Relaxed point defects in SrAl2Te4 (P4/nbm)

Each is one defect in a periodic cell, named by the atoms that it adds and removes. Nearby atoms may have rearranged, and its site needn't be the most stable one. Unless it was free, the lattice is the bulk crystal's, which may come from another functional.

One Te vacancy (Al16Sr8Te31, charge +2), loosely relaxed in r2SCAN+rVV10:
55
Lattice="0 0 -13.4191 8.2912 8.2912 -6.7096 8.2912 -8.2912 -6.7096" pbc="T T T"
Te 11.788 -0.587 -21.857
Al 10.963 -2.683 -20.669
Sr 10.404 2.243 -20.263
Al 14.464 2.091 -20.145
Te 7.654 -4.689 -18.5
Te 11.923 -3.635 -18.504
Te 12.981 0.637 -18.502
Te 7.656 3.525 -18.421
Te 8.889 7.674 -18.43
Al 6.242 -6.149 -16.808
Al 14.442 2.046 -16.807
Al 6.176 2.105 -16.787
Al 10.335 6.241 -16.767
Al 11.168 -2.872 -16.165
Te 7.644 -7.597 -15.111
Te 4.805 -4.713 -15.131
Te 8.948 -3.544 -15.083
Te 11.839 -0.656 -15.071
Te 3.489 -0.614 -15.086
Te 15.89 0.645 -15.109
Te 7.607 0.685 -15.115
Te 13.005 3.486 -15.132
Te 4.728 3.565 -15.054
Te 8.904 4.8 -15.098
Al 2.035 -2.036 -13.414
Sr 6.161 -2.047 -13.401
Al 10.328 -2.037 -13.374
Sr 1.988 1.956 -13.421
Al 6.197 2.095 -13.384
Sr 10.335 2.134 -13.4
Sr 6.332 6.301 -13.424
Al 10.323 6.254 -13.415
Sr 10.284 -6.217 -13.339
Sr 14.51 -1.998 -13.334
Te 8.869 -0.579 -11.767
Te 7.584 -4.773 -11.733
Te 3.477 -3.474 -11.743
Te 11.78 -3.49 -11.728
Te 4.775 0.627 -11.734
Te 13.063 0.707 -11.734
Te 7.658 3.518 -11.725
Al 10.306 -2.017 -10.142
Al 6.227 2.058 -10.09
Te 8.876 -3.514 -8.456
Te 3.447 -0.581 -8.384
Te 4.763 3.52 -8.41
Te 8.87 4.844 -8.394
Te 7.617 0.672 -8.301
Sr 6.053 -2.12 -6.85
Al 6.199 -6.176 -6.725
Al 6.203 2.092 -6.621
Te 3.474 -3.475 -5.035
Te 0.614 -0.598 -5.012
Te 4.764 0.633 -5.017
Al 2.052 -2.04 -3.348

One Te vacancy (Al16Sr8Te31, charge -2), relaxed in r2SCAN+rVV10:
55
Lattice="0 0 -13.4191 8.2912 8.2912 -6.7096 8.2912 -8.2912 -6.7096" pbc="T T T"
Te 11.848 -0.643 -21.841
Te 15.935 0.615 -21.759
Te 13.067 3.503 -21.77
Sr 10.383 1.923 -20.217
Sr 10.411 -6.043 -20.095
Sr 14.339 -2.123 -20.092
Al 14.509 2.069 -20.09
Al 9.967 -1.667 -19.935
Te 11.626 -3.337 -18.499
Te 7.737 3.415 -18.491
Te 11.802 4.767 -18.457
Te 7.65 -4.758 -18.409
Te 13.046 0.645 -18.415
Al 9.903 -1.626 -16.988
Al 6.295 1.995 -16.807
Al 10.366 6.202 -16.777
Al 6.225 -6.224 -16.73
Al 14.506 2.061 -16.725
Te 7.739 0.548 -15.151
Te 4.844 3.447 -15.161
Te 3.517 -0.637 -15.084
Te 8.927 4.772 -15.095
Te 8.935 -3.569 -15.045
Te 11.846 -0.642 -15.042
Al 10.387 -2.099 -13.468
Al 6.277 2.013 -13.476
Sr 10.353 -6.181 -13.419
Al 2.087 -2.078 -13.419
Sr 6.308 -2.125 -13.422
Sr 14.47 -2.065 -13.424
Sr 10.409 1.987 -13.426
Al 10.365 6.198 -13.419
Te 4.804 0.626 -11.786
Te 7.664 3.484 -11.776
Te 7.653 -4.816 -11.686
Te 11.816 -3.524 -11.728
Te 8.963 -0.673 -11.744
Te 0.654 -0.64 -11.749
Te 13.107 0.638 -11.712
Te 8.93 7.633 -11.748
Al 6.24 2.045 -10.09
Al 10.381 -2.091 -10.008
Te 4.785 -4.771 -8.352
Te 8.923 -3.551 -8.429
Te 3.518 -0.662 -8.38
Te 7.698 0.592 -8.42
Te 4.802 3.489 -8.411
Te 8.949 4.772 -8.392
Te 7.673 -7.645 -8.34
Sr 6.371 -2.09 -6.786
Al 6.255 2.038 -6.763
Al 6.224 -6.21 -6.675
Te 4.877 0.557 -5.078
Te 3.525 -3.513 -5.036
Al 2.093 -2.073 -3.357

One Te vacancy (Al16Sr8Te31, charge +1, atomic moments summing to 0.4 μB), relaxed in r2SCAN+rVV10:
55
Lattice="0 0 -13.4191 8.2912 8.2912 -6.7096 8.2912 -8.2912 -6.7096" pbc="T T T"
Te 11.748 -0.544 -21.854
Al 11.009 -2.732 -20.726
Sr 10.396 2.226 -20.277
Sr 14.554 -2.018 -20.151
Sr 10.303 -6.264 -20.149
Al 14.463 2.089 -20.136
Te 7.649 -4.686 -18.487
Te 11.864 -3.577 -18.489
Te 12.979 0.637 -18.496
Te 7.742 3.468 -18.437
Te 8.891 7.682 -18.444
Al 6.243 -6.151 -16.798
Al 6.24 2.046 -16.804
Al 14.441 2.044 -16.799
Al 10.325 6.237 -16.779
Al 11.178 -2.88 -16.116
Te 4.744 3.545 -15.15
Te 7.645 -7.6 -15.099
Te 4.806 -4.711 -15.123
Te 3.488 -0.606 -15.087
Te 7.647 0.645 -15.08
Te 15.889 0.645 -15.097
Te 13.002 3.483 -15.123
Te 8.896 4.8 -15.101
Te 8.922 -3.531 -15.04
Te 11.827 -0.628 -15.028
Al 2.037 -2.034 -13.422
Sr 6.169 -2.034 -13.392
Al 10.305 -2.013 -13.359
Al 6.184 2.109 -13.427
Sr 10.323 2.125 -13.391
Al 10.321 6.252 -13.425
Sr 10.316 -6.211 -13.329
Sr 14.505 -2.028 -13.327
Te 3.482 -3.471 -11.752
Te 8.848 -0.557 -11.753
Te 11.76 4.811 -11.754
Te 7.583 -4.779 -11.726
Te 11.755 -3.463 -11.709
Te 4.759 0.664 -11.747
Te 13.068 0.706 -11.724
Te 7.626 3.532 -11.735
Al 10.275 -1.986 -10.12
Al 6.199 2.088 -10.067
Te 8.831 -3.476 -8.458
Te 3.445 -0.589 -8.4
Te 7.642 0.647 -8.358
Te 8.881 4.846 -8.408
Te 4.771 3.525 -8.327
Sr 6.069 -2.112 -6.862
Al 6.199 -6.175 -6.713
Al 6.249 2.04 -6.625
Te 0.609 -0.6 -5.027
Te 4.821 0.546 -5.026
Al 2.057 -2.03 -3.36

One Te vacancy (Al16Sr8Te31, charge -1, atomic moments summing to 0.4 μB), relaxed in r2SCAN+rVV10:
55
Lattice="0 0 -13.4191 8.2912 8.2912 -6.7096 8.2912 -8.2912 -6.7096" pbc="T T T"
Te 15.931 0.628 -21.778
Te 11.784 -0.653 -21.735
Sr 10.394 2.036 -20.22
Sr 10.399 -6.124 -20.102
Sr 14.415 -2.111 -20.099
Al 10.107 -1.827 -19.835
Te 11.78 -3.496 -18.462
Te 7.719 3.44 -18.472
Te 11.796 4.78 -18.464
Te 7.641 -4.755 -18.428
Te 13.044 0.65 -18.438
Al 10.133 -1.841 -17.024
Al 6.22 -6.219 -16.753
Al 6.263 2.027 -16.795
Al 14.501 2.066 -16.75
Al 10.351 6.208 -16.784
Te 4.784 -4.772 -15.084
Te 8.944 -3.517 -15.12
Te 3.514 -0.633 -15.087
Te 11.806 -0.648 -15.11
Te 7.71 0.58 -15.145
Te 4.824 3.467 -15.134
Te 13.06 3.511 -15.085
Te 8.92 4.776 -15.098
Al 10.374 -2.083 -13.468
Al 6.261 2.028 -13.462
Al 6.214 -6.214 -13.399
Sr 10.356 -6.182 -13.436
Al 2.075 -2.067 -13.425
Sr 6.285 -2.106 -13.435
Sr 14.475 -2.067 -13.436
Sr 10.391 2.01 -13.438
Al 10.354 6.21 -13.425
Te 0.638 -0.634 -11.753
Te 4.821 0.609 -11.771
Te 7.678 3.469 -11.764
Te 8.926 7.651 -11.754
Te 7.653 -4.796 -11.705
Te 11.795 -3.505 -11.73
Te 8.955 -0.664 -11.741
Te 13.087 0.639 -11.729
Al 6.251 2.036 -10.071
Al 10.364 -2.075 -9.999
Te 7.661 -7.639 -8.36
Te 3.497 -0.645 -8.393
Te 7.697 0.594 -8.374
Te 4.81 3.481 -8.397
Te 8.933 4.79 -8.402
Te 8.934 -3.5 -8.334
Sr 6.26 -2.103 -6.795
Al 6.216 -6.207 -6.693
Al 6.247 2.048 -6.732
Te 4.85 0.578 -5.06
Te 3.511 -3.506 -5.043
Al 2.085 -2.059 -3.364

One Al vacancy (Al15Sr8Te32, charge -3), relaxed in r2SCAN+rVV10:
55
Lattice="0 0 -13.4191 8.2912 8.2912 -6.7096 8.2912 -8.2912 -6.7096" pbc="T T T"
Al 14.509 2.072 -23.484
Te 13.069 3.499 -21.805
Te 11.818 -0.656 -21.738
Sr 10.242 2.001 -20.163
Al 10.355 6.208 -20.201
Al 10.369 -2.081 -20.058
Te 7.659 -4.793 -18.452
Te 13.082 0.633 -18.455
Te 7.631 3.487 -18.471
Te 11.782 4.76 -18.515
Te 8.907 7.635 -18.52
Te 11.818 -3.533 -18.406
Te 8.963 -0.672 -18.35
Al 6.216 2.068 -16.775
Al 10.399 -2.111 -16.704
Te 3.472 -0.672 -15.196
Te 8.96 4.815 -15.201
Te 7.658 -7.645 -15.094
Te 15.935 0.632 -15.093
Te 7.627 0.656 -15.066
Te 4.801 3.484 -15.075
Te 8.904 -3.494 -15.034
Te 11.781 -0.618 -15.029
Al 6.218 -6.22 -13.419
Al 10.358 -2.071 -13.352
Sr 6.144 -1.955 -13.383
Sr 2.19 2.001 -13.386
Sr 10.238 2.147 -13.38
Al 14.508 2.073 -13.42
Sr 6.29 6.094 -13.381
Al 6.215 2.073 -13.245
Te 4.726 0.587 -11.792
Te 7.697 3.556 -11.776
Te 7.644 -4.778 -11.742
Te 8.905 -0.622 -11.703
Te 13.068 0.646 -11.746
Te 11.765 -3.476 -11.64
Al 6.218 -6.219 -10.065
Al 2.108 -2.036 -10.134
Al 10.326 6.182 -10.134
Al 10.326 -2.038 -9.996
Te 4.791 -4.778 -8.388
Te 3.526 -0.621 -8.424
Te 8.905 4.759 -8.436
Te 8.944 -3.532 -8.325
Te 7.706 0.589 -8.344
Te 4.734 3.559 -8.341
Al 6.221 2.073 -6.884
Al 2.075 -2.072 -6.777
Sr 6.291 -1.954 -6.747
Sr 2.194 2.147 -6.749
Sr 6.144 6.095 -6.746
Te 3.527 -3.496 -5.095
Te 0.653 -0.617 -5.1
Te 4.804 0.658 -5.067

One Al vacancy (Al15Sr8Te32, charge -2, atomic moments summing to 0.6 μB), relaxed in r2SCAN+rVV10:
55
Lattice="0 0 -13.4191 8.2912 8.2912 -6.7096 8.2912 -8.2912 -6.7096" pbc="T T T"
Al 14.509 2.07 -23.484
Te 11.81 -0.651 -21.759
Te 13.071 3.502 -21.805
Al 10.353 6.209 -20.178
Al 10.371 -2.083 -20.079
Sr 10.28 2.032 -20.148
Te 7.654 -4.788 -18.452
Te 13.079 0.633 -18.458
Te 11.789 4.774 -18.493
Te 8.914 7.641 -18.496
Te 11.813 -3.531 -18.42
Te 8.948 -0.66 -18.393
Te 7.648 3.503 -18.442
Al 6.216 2.069 -16.774
Al 14.508 2.071 -16.775
Al 10.387 -2.099 -16.731
Te 3.486 -0.659 -15.153
Te 8.95 4.804 -15.158
Te 7.655 -7.651 -15.092
Te 8.916 -3.5 -15.057
Te 11.789 -0.632 -15.052
Te 7.643 0.641 -15.093
Te 15.937 0.634 -15.093
Te 4.785 3.501 -15.103
Al 6.219 -6.219 -13.419
Al 10.353 -2.067 -13.371
Sr 6.175 -1.989 -13.392
Sr 2.151 2.032 -13.399
Sr 10.269 2.116 -13.392
Al 14.508 2.072 -13.419
Sr 6.26 6.121 -13.391
Al 6.214 2.074 -13.341
Te 4.758 0.631 -11.796
Te 7.66 3.506 -11.775
Te 7.65 -4.781 -11.742
Te 11.775 -3.487 -11.682
Te 8.907 -0.622 -11.714
Te 13.069 0.642 -11.748
Al 2.097 -2.046 -10.108
Al 10.339 6.193 -10.107
Al 10.338 -2.046 -10.021
Te 4.785 -4.782 -8.386
Te 3.527 -0.621 -8.414
Te 4.775 3.508 -8.354
Te 8.911 4.762 -8.42
Te 8.936 -3.517 -8.348
Te 7.675 0.636 -8.34
Al 2.08 -2.066 -6.758
Al 6.221 2.075 -6.788
Sr 6.26 -1.986 -6.738
Sr 2.162 2.117 -6.738
Sr 6.174 6.124 -6.736
Te 3.516 -3.5 -5.074
Te 0.643 -0.633 -5.075
Te 4.789 0.643 -5.038

One interstitial Te atom (Al16Sr8Te33, charge -2), relaxed in r2SCAN+rVV10:
57
Lattice="0 0 -13.4191 8.2912 8.2912 -6.7096 8.2912 -8.2912 -6.7096" pbc="T T T"
Al 14.391 2.019 -23.465
Te 11.803 -0.682 -21.82
Te 12.992 3.527 -21.791
Te 15.701 0.593 -21.699
Al 10.264 6.183 -20.18
Al 10.407 -2.132 -20.149
Al 14.354 2.078 -20.077
Sr 10.367 2.152 -20.067
Te 8.518 7.431 -18.76
Te 11.843 -3.541 -18.461
Te 8.992 -0.678 -18.472
Te 7.55 -4.858 -18.443
Te 12.943 0.649 -18.398
Te 7.693 3.537 -18.449
Al 10.375 -2.15 -16.785
Al 6.294 2.097 -16.77
Al 14.446 2.101 -16.8
Te 7.807 0.646 -15.181
Te 15.859 0.623 -15.173
Te 8.993 5.089 -15.218
Te 8.906 -3.544 -15.112
Te 11.753 -0.676 -15.094
Te 3.466 -0.645 -15.096
Te 4.84 3.476 -15.074
Sr 14.38 -2.183 -13.591
Al 14.443 2.028 -13.462
Al 6.397 2.07 -13.496
Sr 10.373 2.149 -13.502
Sr 6.211 -2.107 -13.437
Al 10.339 -2.135 -13.419
Sr 6.245 6.185 -13.425
Sr 2.001 1.909 -13.225
Te 5.048 0.593 -11.874
Te 7.613 -4.809 -11.781
Te 11.769 -3.598 -11.769
Te 8.943 -0.682 -11.75
Te 12.973 0.624 -11.786
Te 7.752 3.524 -11.779
Te 11.808 4.695 -11.679
Te 3.46 -3.203 -11.643
Al 10.372 -2.132 -10.075
Al 2.079 -1.316 -10.077
Te 2.072 1.361 -10.076
Al 6.354 2.017 -10.104
Al 10.37 6.19 -10.076
Te 8.932 4.699 -8.471
Te 4.759 -4.756 -8.403
Te 8.977 -3.598 -8.379
Te 7.769 0.617 -8.364
Te 4.909 3.433 -8.41
Te 3.927 -0.862 -8.097
Sr 2.158 1.908 -6.932
Al 2.185 -2.11 -6.678
Al 6.306 2.027 -6.685
Sr 6.361 -2.185 -6.553
Te 0.69 -0.643 -5.055
Te 4.882 0.622 -4.981

One interstitial Te atom (Al16Sr8Te33, charge -1, atomic moments summing to 0.6 μB), relaxed in r2SCAN+rVV10:
57
Lattice="0 0 -13.4191 8.2912 8.2912 -6.7096 8.2912 -8.2912 -6.7096" pbc="T T T"
Al 14.366 2.03 -23.49
Te 11.803 -0.676 -21.821
Te 15.731 0.588 -21.767
Te 13.003 3.525 -21.792
Al 10.28 6.196 -20.175
Al 10.401 -2.123 -20.147
Sr 10.369 2.141 -20.073
Al 14.412 2.096 -20.099
Te 8.531 7.443 -18.73
Te 11.833 -3.549 -18.464
Te 8.988 -0.67 -18.462
Te 7.678 3.529 -18.454
Te 7.574 -4.871 -18.44
Te 12.991 0.654 -18.438
Al 10.371 -2.15 -16.786
Al 6.276 2.095 -16.767
Al 14.466 2.096 -16.802
Te 15.876 0.615 -15.172
Te 8.991 5.052 -15.209
Te 8.913 -3.549 -15.105
Te 11.752 -0.67 -15.109
Te 3.477 -0.639 -15.09
Te 7.753 0.65 -15.134
Te 4.816 3.489 -15.08
Sr 14.375 -2.181 -13.594
Al 14.456 2.017 -13.466
Al 6.335 2.094 -13.47
Sr 10.373 2.139 -13.496
Sr 6.218 -2.106 -13.438
Al 10.345 -2.124 -13.422
Sr 6.236 6.186 -13.423
Sr 2.016 1.94 -13.307
Te 7.639 -4.802 -11.776
Te 11.774 -3.587 -11.767
Te 5.014 0.586 -11.803
Te 12.97 0.622 -11.797
Te 7.744 3.525 -11.776
Te 3.463 -3.239 -11.652
Te 8.941 -0.677 -11.75
Te 11.813 4.717 -11.69
Al 10.371 -2.126 -10.074
Al 2.081 -1.441 -10.076
Te 2.082 1.335 -10.077
Al 6.379 2.029 -10.08
Al 10.371 6.203 -10.075
Te 8.928 4.721 -8.461
Te 4.775 -4.761 -8.402
Te 8.967 -3.586 -8.38
Te 7.772 0.618 -8.354
Te 4.878 3.417 -8.42
Te 3.92 -0.846 -8.128
Sr 2.144 1.938 -6.845
Al 2.172 -2.095 -6.683
Al 6.289 2.016 -6.684
Sr 6.365 -2.18 -6.557
Te 0.682 -0.638 -5.058
Te 4.869 0.612 -4.981

One interstitial Sr atom (Al16Sr9Te32, charge +2), relaxed in r2SCAN+rVV10:
57
Lattice="0 0 -13.4191 8.2912 8.2912 -6.7096 8.2912 -8.2912 -6.7096" pbc="T T T"
Al 14.502 2.041 -23.495
Te 11.808 -0.667 -21.779
Al 10.323 -2.099 -20.15
Sr 10.371 2.044 -20.141
Te 7.706 -4.856 -18.484
Te 11.767 -3.577 -18.485
Te 8.916 -0.676 -18.451
Te 13.082 0.606 -18.495
Te 7.665 3.481 -18.491
Al 10.37 -2.084 -16.785
Al 6.28 2.041 -16.788
Al 14.466 2.038 -16.782
Al 10.375 6.173 -16.785
Te 4.845 3.531 -15.155
Te 7.703 -7.642 -15.077
Te 4.802 -4.793 -15.124
Te 8.977 -3.577 -15.083
Te 3.568 -0.719 -15.146
Te 11.826 -0.674 -15.122
Te 7.66 0.607 -15.074
Te 15.91 0.562 -15.143
Te 13.08 3.476 -15.077
Te 8.923 4.758 -15.126
Sr 2.086 2.05 -13.976
Al 6.221 -6.199 -13.417
Al 2.134 -2.111 -13.442
Sr 6.228 -2.107 -13.428
Al 10.421 -2.096 -13.421
Sr 10.371 2.044 -13.428
Al 14.515 1.997 -13.44
Al 6.234 2.097 -13.442
Sr 6.23 6.188 -13.427
Al 10.323 6.181 -13.417
Te 8.936 -0.665 -11.788
Te 0.685 -0.631 -11.785
Te 4.755 0.65 -11.787
Te 11.807 4.752 -11.783
Te 7.611 -4.766 -11.703
Te 3.536 -3.534 -11.735
Te 11.852 -3.488 -11.706
Te 13.091 0.589 -11.744
Te 7.653 3.501 -11.733
Te 8.892 7.576 -11.71
Al 10.371 -2.045 -10.075
Sr 2.079 2.034 -10.077
Al 6.238 2.046 -10.075
Al 10.374 6.138 -10.075
Te 8.887 -3.487 -8.445
Te 3.477 -0.63 -8.364
Te 7.652 0.594 -8.413
Te 4.746 3.438 -8.372
Te 8.938 4.753 -8.369
Sr 6.229 -2.099 -6.723
Al 6.232 2.001 -6.711
Sr 6.223 6.191 -6.721
Sr 2.079 2.047 -6.184
Te 4.84 0.561 -5.01

One interstitial Al atom (Al17Sr8Te32, charge +3), relaxed in r2SCAN+rVV10:
57
Lattice="0 0 -13.4191 8.2912 8.2912 -6.7096 8.2912 -8.2912 -6.7096" pbc="T T T"
Te 13.054 3.482 -21.854
Te 11.765 -0.598 -21.828
Sr 10.298 -6.075 -20.492
Al 10.319 -2.05 -20.178
Sr 14.399 -1.983 -20.141
Sr 10.342 2.078 -20.14
Al 14.466 2.095 -20.103
Te 11.75 -3.56 -18.551
Te 7.469 3.533 -18.615
Te 13.013 0.653 -18.451
Te 11.829 4.719 -18.507
Te 7.724 -4.85 -18.447
Te 8.931 -0.635 -18.434
Al 6.263 -6.241 -16.755
Al 10.356 -2.136 -16.816
Al 6.151 2.092 -16.841
Al 14.432 2.064 -16.745
Al 10.451 5.953 -16.724
Te 11.786 -0.682 -15.151
Te 4.761 3.589 -15.164
Te 8.967 -3.597 -15.122
Te 3.553 -0.582 -15.114
Te 15.901 0.629 -15.083
Te 7.623 0.703 -15.139
Te 8.824 4.739 -15.125
Te 7.688 -7.629 -15.015
Te 13.043 3.512 -15.049
Sr 6.305 -2.193 -13.623
Al 10.337 -2.081 -13.466
Al 6.287 2.272 -13.527
Al 2.199 -1.953 -13.366
Sr 14.378 -1.966 -13.435
Sr 10.388 2.029 -13.426
Al 14.496 2.073 -13.391
Al 10.153 6.13 -13.333
Sr 10.2 -6.17 -13.073
Te 5.075 0.479 -11.851
Te 11.788 -3.481 -11.774
Te 8.899 -0.629 -11.811
Te 7.552 -4.733 -11.684
Te 13.098 0.62 -11.709
Te 7.674 3.603 -11.733
Te 11.717 4.793 -11.715
Te 8.83 7.651 -11.699
Te 1.068 -0.304 -11.434
Al 10.35 -2.014 -10.113
Al 3.201 0.925 -10.075
Al 6.461 1.97 -10.138
Te 4.429 3.056 -8.72
Te 8.86 -3.433 -8.468
Te 7.699 0.592 -8.355
Te 3.651 -0.952 -8.3
Te 8.885 4.952 -8.241
Al 6.084 1.929 -6.782
Sr 6.319 -2.184 -6.529
Te 4.71 0.573 -5.037
Al 2.035 -2.026 -3.308

One interstitial Al atom (Al17Sr8Te32, charge +2, atomic moments summing to 0.5 μB), relaxed in r2SCAN+rVV10:
57
Lattice="0 0 -13.4191 8.2912 8.2912 -6.7096 8.2912 -8.2912 -6.7096" pbc="T T T"
Te 11.788 -0.642 -21.809
Te 13.069 3.474 -21.849
Sr 10.31 -6.15 -20.397
Al 10.343 -2.087 -20.15
Sr 14.459 -2.041 -20.14
Sr 10.362 2.055 -20.14
Al 14.503 2.075 -20.129
Te 7.702 -4.833 -18.459
Te 11.775 -3.571 -18.49
Te 13.058 0.631 -18.469
Te 7.578 3.521 -18.521
Te 11.824 4.728 -18.494
Te 8.942 -0.655 -18.435
Al 6.247 -6.246 -16.783
Al 10.367 -2.123 -16.785
Al 6.188 2.073 -16.806
Al 14.465 2.064 -16.768
Al 10.382 6.047 -16.79
Te 7.699 -7.646 -15.072
Te 8.956 -3.575 -15.103
Te 11.798 -0.672 -15.124
Te 3.531 -0.633 -15.112
Te 15.909 0.615 -15.103
Te 7.606 0.654 -15.088
Te 4.765 3.547 -15.141
Te 13.06 3.519 -15.082
Te 8.876 4.743 -15.115
Sr 6.261 -2.171 -13.541
Al 6.225 2.183 -13.467
Al 2.131 -2.05 -13.415
Al 10.352 -2.084 -13.442
Sr 14.452 -2.035 -13.428
Sr 10.381 2.035 -13.431
Al 14.502 2.068 -13.417
Al 10.233 6.189 -13.393
Sr 10.279 -6.183 -13.173
Te 11.803 -3.493 -11.754
Te 8.899 -0.647 -11.781
Te 11.762 4.81 -11.768
Te 7.604 -4.763 -11.714
Te 4.897 0.562 -11.75
Te 13.085 0.621 -11.74
Te 7.669 3.541 -11.743
Te 8.87 7.652 -11.724
Te 0.816 -0.521 -11.646
Al 10.354 -2.048 -10.091
Al 2.824 1.304 -10.077
Al 6.368 2.03 -10.07
Al 10.341 6.23 -10.054
Te 4.646 3.315 -8.509
Te 8.889 -3.478 -8.435
Te 3.559 -0.772 -8.403
Te 7.689 0.59 -8.364
Te 8.893 4.839 -8.339
Al 6.175 1.995 -6.737
Sr 6.293 -2.14 -6.61
Te 4.759 0.595 -5.04

Te in place of one Sr atom (Al16Sr7Te33, charge +2), relaxed in r2SCAN+rVV10:
56
Lattice="0 0 -13.4191 8.2912 8.2912 -6.7096 8.2912 -8.2912 -6.7096" pbc="T T T"
Al 14.542 2.009 -23.491
Te 11.815 -0.634 -21.801
Te 15.952 0.605 -21.794
Al 10.36 -2.032 -20.141
Sr 10.363 2.07 -20.136
Al 10.364 6.179 -20.134
Te 7.763 -4.872 -18.493
Te 11.711 -3.612 -18.502
Te 8.904 -0.639 -18.476
Te 13.104 0.63 -18.433
Te 7.617 3.508 -18.42
Al 10.296 -2.103 -16.781
Al 6.182 2.003 -16.787
Te 4.811 -4.789 -15.141
Te 8.894 -3.514 -15.089
Te 11.801 -0.674 -15.132
Te 3.42 -0.536 -15.061
Te 7.653 0.62 -15.089
Te 4.672 3.417 -15.066
Te 8.932 4.814 -15.141
Al 6.229 -6.221 -13.428
Sr 10.36 -6.215 -13.422
Sr 6.208 -2.074 -13.432
Al 10.359 -2.083 -13.425
Sr 14.52 -2.06 -13.427
Te 2.103 2.069 -13.413
Al 6.263 2.081 -13.428
Sr 10.368 2.069 -13.426
Al 14.477 2.076 -13.427
Sr 6.211 6.212 -13.433
Te 7.654 -4.752 -11.762
Te 3.525 -3.512 -11.757
Te 11.832 -3.508 -11.766
Te 0.735 -0.525 -11.79
Te 13.078 0.619 -11.768
Te 4.675 0.737 -11.796
Te 7.657 3.532 -11.757
Te 8.892 7.659 -11.772
Te 8.918 -0.672 -11.716
Al 6.249 -6.166 -10.07
Al 10.421 -2.105 -10.071
Al 2.139 -2.038 -10.067
Al 6.186 2.146 -10.067
Al 10.297 6.25 -10.075
Te 7.759 -7.566 -8.35
Te 4.782 -4.765 -8.385
Te 9.019 -3.621 -8.355
Te 3.543 -0.63 -8.369
Te 7.615 0.637 -8.423
Te 4.773 3.547 -8.374
Te 8.91 4.781 -8.383
Al 2.073 -2.059 -6.717
Sr 6.226 -2.09 -6.717
Al 6.2 2.075 -6.715
Te 4.772 0.601 -5.064
Te 3.504 -3.477 -5.005

Te in place of one Sr atom (Al16Sr7Te33, charge -2, atomic moments summing to 1.1 μB), loosely relaxed in r2SCAN+rVV10:
56
Lattice="0 0 -13.4191 8.2912 8.2912 -6.7096 8.2912 -8.2912 -6.7096" pbc="T T T"
Te 13.039 3.51 -21.787
Te 11.79 -0.618 -21.747
Al 10.365 -2.113 -20.08
Sr 14.492 -2.078 -20.081
Sr 10.355 2.068 -20.1
Al 14.453 2.076 -20.115
Te 13.013 0.638 -18.451
Te 7.663 -4.781 -18.426
Te 11.791 -3.533 -18.426
Te 8.927 -0.654 -18.41
Te 7.699 3.501 -18.449
Te 11.779 4.787 -18.404
Al 6.232 -6.185 -16.751
Al 10.392 -2.099 -16.751
Al 10.316 6.241 -16.752
Al 14.413 2.037 -16.729
Al 6.297 2.096 -16.735
Te 3.576 -0.788 -15.08
Te 11.792 -0.612 -15.072
Te 15.783 0.549 -15.083
Te 4.923 3.585 -15.092
Te 8.916 4.754 -15.08
Te 7.66 -7.612 -15.028
Te 8.963 -3.529 -15.031
Te 7.668 0.636 -15.041
Te 13.042 3.503 -15.041
Sr 6.207 -2.069 -13.372
Al 2.051 -2.046 -13.368
Al 10.357 -2.027 -13.406
Al 6.175 2.059 -13.371
Sr 10.354 2.072 -13.389
Al 10.346 6.169 -13.404
Sr 10.356 -6.216 -12.908
Te 7.516 -4.751 -11.698
Te 11.824 -3.38 -11.701
Te 0.624 -0.622 -11.722
Te 8.921 -0.584 -11.742
Te 4.749 0.633 -11.726
Te 13.071 0.646 -11.698
Te 7.631 3.497 -11.694
Te 11.782 4.727 -11.736
Te 8.886 7.53 -11.702
Al 10.324 -1.984 -10.022
Al 6.181 2.029 -10.045
Al 10.382 6.134 -10.021
Te 10.356 -6.222 -9.408
Te 8.835 -3.359 -8.382
Te 7.67 0.63 -8.371
Te 3.454 -0.625 -8.317
Te 4.757 3.46 -8.321
Te 8.921 4.754 -8.335
Al 6.243 -6.211 -6.658
Sr 6.206 -2.086 -6.663
Al 6.257 2.062 -6.697
Sr 6.217 6.213 -6.665
Te 4.898 0.6 -4.995

Te in place of one Sr atom (Al16Sr7Te33, charge -4), relaxed in r2SCAN+rVV10:
56
Lattice="0 0 -13.4191 8.2912 8.2912 -6.7096 8.2912 -8.2912 -6.7096" pbc="T T T"
Te 11.754 -0.661 -21.804
Te 15.909 0.647 -21.819
Te 13.009 3.492 -21.761
Al 10.304 -2.167 -20.152
Sr 10.344 2.057 -20.151
Sr 14.448 -2.116 -20.118
Al 14.448 2.03 -20.132
Te 12.948 0.56 -18.583
Te 11.731 -3.561 -18.461
Te 8.933 -0.63 -18.46
Te 7.695 3.544 -18.493
Te 7.595 -4.727 -18.395
Te 11.787 4.739 -18.446
Al 6.163 -6.148 -16.782
Al 10.466 -2.02 -16.798
Al 6.282 2.14 -16.768
Al 10.274 6.133 -16.781
Al 14.386 1.889 -16.74
Te 3.64 -0.789 -15.178
Te 4.858 3.581 -15.166
Te 8.957 -3.467 -15.116
Te 7.644 0.646 -15.07
Te 13.036 3.496 -15.073
Te 11.843 -0.579 -15.038
Te 8.887 4.717 -15.032
Te 2.034 2.015 -13.638
Sr 10.334 -6.209 -13.418
Sr 6.196 -2.089 -13.384
Al 2.129 -1.988 -13.411
Al 10.361 -2.03 -13.437
Sr 14.594 -1.965 -13.398
Al 6.126 2.095 -13.424
Sr 10.356 2.076 -13.431
Al 10.344 6.168 -13.412
Te 11.759 -3.475 -11.757
Te 8.896 -0.578 -11.812
Te 13.069 0.659 -11.757
Te 11.79 4.708 -11.787
Te 7.57 -4.861 -11.721
Te 0.711 -0.606 -11.708
Te 4.739 0.66 -11.744
Te 7.646 3.493 -11.734
Te 8.942 7.603 -11.721
Al 10.267 -2.019 -10.08
Al 6.241 1.977 -10.082
Al 10.422 6.131 -10.052
Te 8.793 -3.403 -8.47
Te 7.783 -7.533 -8.38
Te 3.466 -0.689 -8.378
Te 4.806 3.502 -8.41
Te 7.689 0.629 -8.325
Te 8.927 4.8 -8.345
Al 6.292 -6.18 -6.712
Sr 6.211 -2.089 -6.684
Al 6.242 2.108 -6.726
Te 4.811 0.689 -5.044
